Relaxed structures from a DFT study of the aqueous cleavage of the Si-N bond of Si(NH2)3-N(SiH3)2 (a cluster model of silicon nitride) by HF with HCl; 3 further explicit waters, its parts already together

They can include metastable forms and fragments. Learned potentials proposed many of the starting structures.

The reactants' complex (1 Cl, 1 F, 20 H, 4 N, 3 O and 3 Si atoms, singlet), relaxed in B3LYP-D4 in a continuum of water:
32
pbc="F F F"
N 0.948 -0.615 -1.204
Si -0.424 0.275 -0.685
N 0.124 0.78 0.985
N -1.841 -0.614 -0.469
N -0.742 1.689 -1.602
Si -2.174 2.651 -1.28
Si 0.348 2.138 -2.902
F -1.081 -3.151 1.253
Cl 3.284 0.833 0.83
O 1.11 -2.926 0.387
O 2.351 -1.725 2.444
O -0.364 -1.181 2.977
H 0.939 -1.018 -2.142
H 1.876 -0.235 -0.985
H -0.076 -3.079 0.842
H 1.163 0.932 1.014
H -1.849 -1.464 0.096
H -2.572 -0.622 -1.177
H -1.892 4.071 -1.593
H -2.515 2.513 0.156
H -3.33 2.201 -2.095
H -0.215 3.344 -3.553
H 1.703 2.44 -2.383
H 0.46 1.052 -3.905
H -0.781 -1.93 2.496
H -0.316 1.653 1.301
H 1.058 -2.149 -0.239
H 1.651 -2.571 1.151
H 2.691 -0.914 1.997
H 1.491 -1.455 2.83
H -0.09 0.066 1.722
H -0.935 -0.991 3.736

The products' complex (1 Cl, 1 F, 20 H, 4 N, 3 O and 3 Si atoms, singlet), relaxed in B3LYP-D4 in a continuum of water:
32
pbc="F F F"
N 0.71 1.779 -1.8
Si -0.849 1.702 -0.611
N -2.383 1.662 0.596
N -0.814 -0.215 -0.793
N 1.514 -1.929 0.639
Si 1.005 -3.481 0.068
Si 3.03 -1.128 0.415
F -0.827 3.397 -0.479
Cl -2.983 -1.486 1.278
O -0.259 -0.47 2.618
O -1.904 1.717 -1.977
O 0.212 1.498 0.751
H 1.019 2.749 -1.915
H 1.518 1.26 -1.443
H -2.699 0.711 0.862
H -2.172 2.147 1.473
H -0.953 -0.501 -1.767
H 0.073 -0.629 -0.476
H -0.27 -3.394 -0.69
H 2.061 -4.002 -0.833
H 0.792 -4.441 1.184
H 2.969 -0.059 -0.62
H 4.048 -2.113 -0.025
H 3.455 -0.491 1.687
H 0.45 2.332 1.179
H 0.924 -1.518 1.379
H -3.193 2.131 0.182
H 0.511 1.426 -2.741
H -2.228 2.599 -2.204
H -1.113 -0.841 2.306
H -0.092 0.285 2.003
H -1.55 -0.7 -0.244

An intermediate (1 Cl, 1 F, 20 H, 4 N, 3 O and 3 Si atoms, singlet), relaxed in B3LYP-D4 in a continuum of water:
32
pbc="F F F"
N -1.85 -0.768 -0.847
Si -0.55 0.228 0.271
N -1.536 1.826 -0.285
N 0.243 -1.467 0.808
N 0.572 1.166 1.341
Si 0.156 1.423 2.998
Si 2.02 1.795 0.637
F -1.687 0.03 1.534
Cl -1.282 1.234 -3.479
O -0.349 -3.294 -1.488
O 1.831 -1.788 -2.198
O 0.508 0.299 -1.089
H -1.965 -0.314 -1.767
H -2.777 -0.833 -0.417
H -2.489 1.848 0.091
H -1.07 2.67 0.058
H 0.025 -2.268 0.196
H 1.264 -1.387 0.821
H 1.248 2.181 3.665
H -1.087 2.22 3.18
H -0.01 0.156 3.761
H 2.746 2.565 1.686
H 1.783 2.747 -0.481
H 2.968 0.75 0.166
H -1.547 -1.729 -1.056
H -0.179 -4.24 -1.365
H -1.609 1.918 -1.314
H 0.497 -2.905 -1.819
H 2.633 -1.981 -1.69
H 1.423 -1 -1.752
H 0.109 0.638 -1.922
H -0.04 -1.723 1.757

An intermediate (1 Cl, 1 F, 20 H, 4 N, 3 O and 3 Si atoms, singlet), relaxed in B3LYP-D4 in a continuum of water:
32
pbc="F F F"
N 0.657 1.14 -1.561
Si 0.354 -0.008 -0.015
N 1.168 -1.265 -0.807
N -1.45 0.384 -0.172
N 1.161 0.992 1.141
Si 2.746 0.471 1.665
Si 0.575 2.509 1.772
F -2.348 -1.562 -1.706
Cl -2.132 0.117 3.003
O -0.876 -0.369 -3.523
O -1.51 -3.171 0.109
O -0.175 -1.289 1.277
H 0.321 2.103 -1.456
H 1.657 1.214 -1.777
H -2.26 -3.485 0.635
H 1.608 -1.18 -1.717
H -1.921 0.378 0.755
H -1.911 -0.372 -0.768
H 3.166 1.411 2.736
H 3.737 0.531 0.563
H 2.723 -0.908 2.205
H -0.713 2.828 1.115
H 1.541 3.596 1.462
H 0.402 2.468 3.242
H 0.185 0.743 -2.4
H -1.468 0.116 -4.116
H 1.265 -2.197 -0.417
H -1.477 -0.863 -2.901
H -1.907 -2.627 -0.638
H -0.694 -2.085 0.893
H -0.748 -0.902 2.01
H -1.675 1.282 -0.611

An intermediate (1 Cl, 1 F, 20 H, 4 N, 3 O and 3 Si atoms, singlet), relaxed in B3LYP-D4 in a continuum of water:
32
pbc="F F F"
N -0.888 -1.825 -1.185
Si -0.098 -0.481 0.047
N -1.696 0.083 0.4
N 0.621 0.966 1.191
N 0.635 -1.729 1.04
Si 2.253 -2.243 0.668
Si -0.297 -2.395 2.346
F -0.819 2.325 -3.331
Cl -0.003 4.15 0.449
O 1.557 2.542 -1.775
O -1.982 2.427 -1.218
O 0.829 -0.006 -1.229
H -1.427 -1.392 -1.942
H -1.509 -2.499 -0.726
H -2.509 -0.491 0.186
H -1.874 0.62 1.248
H 0.327 0.864 2.168
H 0.363 1.931 0.913
H 2.676 -3.258 1.662
H 2.335 -2.84 -0.69
H 3.201 -1.1 0.714
H 0.5 -3.434 3.037
H -1.557 -3.004 1.846
H -0.674 -1.342 3.326
H -0.151 -2.373 -1.638
H 1.177 0.918 -1.309
H -1.933 1.564 -0.727
H 1.167 3.12 -1.079
H -1.327 2.342 -2.44
H -1.437 3.047 -0.668
H 0.894 2.57 -2.491
H 1.646 0.942 1.206

An intermediate (1 Cl, 1 F, 20 H, 4 N, 3 O and 3 Si atoms, singlet), relaxed in B3LYP-D4 in a continuum of water:
32
pbc="F F F"
N 1.897 -1.182 -0.891
Si 0.307 -0.18 -0.264
N -1.201 0.673 0.6
N 1.225 0.125 1.308
N 0.458 1.021 -1.503
Si -0.604 0.914 -2.889
Si 1.654 2.295 -1.514
F -2.329 -0.906 2.581
Cl 0.41 3.062 2.067
O -2.945 -2.093 0.408
O -0.525 -1.552 -0.575
O 0.068 -1.51 3.231
H 2.071 -2.028 -0.336
H 1.739 -1.502 -1.852
H -0.938 1.604 0.972
H -1.968 0.827 -0.062
H 2.24 -0.011 1.275
H 0.855 -0.521 2.063
H -0.249 -0.226 -3.77
H -2.011 0.748 -2.449
H -0.462 2.179 -3.65
H 2.372 2.291 -2.814
H 2.627 2.027 -0.43
H 1.043 3.631 -1.336
H 0.204 -2.453 3.053
H -2.785 -1.711 1.325
H -1.614 0.134 1.396
H 2.778 -0.657 -0.905
H -1.456 -1.718 -0.252
H -0.899 -1.333 3.019
H -3.026 -3.051 0.531
H 1.065 1.104 1.662

An intermediate (1 Cl, 1 F, 20 H, 4 N, 3 O and 3 Si atoms, singlet), relaxed in B3LYP-D4 in a continuum of water:
32
pbc="F F F"
N 0.691 -0.936 1.938
Si 0.234 0.304 0.504
N 0.975 -0.961 -0.798
N -1.37 -0.454 0.237
N 0.017 1.633 -1.029
Si 1.548 2.339 -1.661
Si -1.236 2.872 -0.654
F 1.836 0.913 0.65
Cl -0.988 -0.287 -3.327
O -1.899 -3 1.088
O -0.383 1.454 1.625
O 0.685 -3.613 0.555
H 0.862 -1.907 1.634
H 1.521 -0.629 2.452
H 1.964 -0.79 -0.997
H 0.913 -1.936 -0.474
H -1.619 -0.589 -0.746
H -2.132 0.079 0.656
H 2.104 3.281 -0.673
H 1.194 3.086 -2.892
H 2.484 1.255 -2.012
H -1.565 3.506 -1.957
H -2.457 2.253 -0.114
H -0.659 3.901 0.23
H 1.047 -4.392 1.002
H -0.275 -3.57 0.802
H 0.473 -0.926 -1.704
H -0.076 -0.978 2.613
H 0.292 2.016 2.029
H -0.377 1.079 -1.83
H -2.098 -2.962 2.036
H -1.706 -2.042 0.818
